Relaxed structures: GaSb/In0.75Al0.25As0.875Sb0.125 on GaSb(001)

Each layer is strained to the substrate's lattice, and an alloy is one quasirandom cell.

A superlattice of the two layers (Al5As20Ga24In19Sb28), relaxed in r2SCAN:
96
Lattice="8.6394 0 0 0 8.6394 0 0 0 36.1893" pbc="T T T"
Ga 8.635 4.31 0.747
Ga 0.018 0.008 0.82
Ga 4.295 0.1 0.908
Ga 4.323 4.202 0.854
Sb 2.135 4.291 2.323
Sb 6.503 4.292 2.328
Sb 2.135 0.026 2.391
Sb 6.497 0.019 2.35
Ga 2.155 6.462 3.842
Ga 6.48 6.472 3.833
Ga 2.127 2.176 3.898
Ga 6.51 2.16 3.881
Sb 4.322 2.165 5.371
Sb 8.635 2.164 5.428
Sb 4.319 6.473 5.361
Sb 8.636 6.473 5.367
Ga 4.321 4.321 6.891
Ga 8.637 4.333 6.91
Ga 0 8.625 6.905
Ga 4.319 8.637 6.888
Sb 2.163 4.324 8.414
Sb 6.476 4.324 8.412
Sb 2.161 8.635 8.421
Sb 6.477 8.635 8.419
Ga 2.158 2.165 9.935
Ga 6.481 2.168 9.93
Ga 2.161 6.474 9.94
Ga 6.478 6.472 9.934
Sb 4.323 2.168 11.447
Sb 4.324 6.47 11.445
Sb 8.635 2.175 11.458
Sb 8.635 6.465 11.456
Ga 4.331 8.635 12.941
Ga 8.628 8.638 12.95
Ga -0.001 4.322 13.013
Ga 4.32 4.324 12.978
Sb 2.164 8.631 14.428
Sb 2.181 4.329 14.521
Sb 6.458 4.326 14.524
Sb 6.475 8.634 14.477
Ga 2.192 2.116 15.97
Ga 6.449 2.14 16.014
Ga 2.177 6.525 16.008
Ga 6.46 6.5 16.04
Sb 0.02 2.132 17.434
Sb 0.013 6.506 17.508
Sb 4.301 2.047 17.55
Sb 4.304 6.6 17.573
In 4.223 4.316 19.139
In 0.103 4.283 19.152
Al 4.318 0.016 19.269
In 8.635 0.039 19.251
As 2.257 0.032 20.661
As 6.378 0.055 20.676
As 2.168 4.29 20.748
Sb 6.479 4.282 20.734
In 2.144 6.501 22.17
In 6.511 6.589 22.239
In 2.211 2.137 22.283
In 6.415 2.067 22.402
As 0.024 6.506 23.713
As 0.031 2.139 23.771
Sb 4.309 6.486 23.906
As 4.272 2.146 23.975
In 0.026 4.342 25.239
Al 4.293 0.075 25.335
Al 4.301 4.238 25.332
In 0.044 8.621 25.26
As 6.397 0.015 26.622
As 6.388 4.303 26.651
As 2.263 4.408 26.741
As 2.259 8.548 26.713
In 2.21 2.131 28.134
Al 2.22 6.51 28.119
In 6.416 6.495 28.133
In 6.427 2.143 28.164
As 0.113 6.503 29.438
As 0.013 2.144 29.54
As 4.2 6.594 29.625
As 4.301 2.053 29.729
In 0.11 4.339 30.95
In 0.022 8.627 31.031
In 4.216 4.351 31.053
Al 4.289 8.619 31.097
As 6.397 8.636 32.448
As 2.235 0.008 32.5
As 2.124 4.302 32.611
Sb 6.518 4.328 32.575
In 2.089 6.508 34.036
In 6.467 2.037 34.136
In 2.159 2.12 34.101
In 6.558 6.613 34.11
As 0.004 2.115 35.645
As 4.305 2.126 35.666
As 0.022 6.522 35.669
Sb 4.304 6.494 35.705
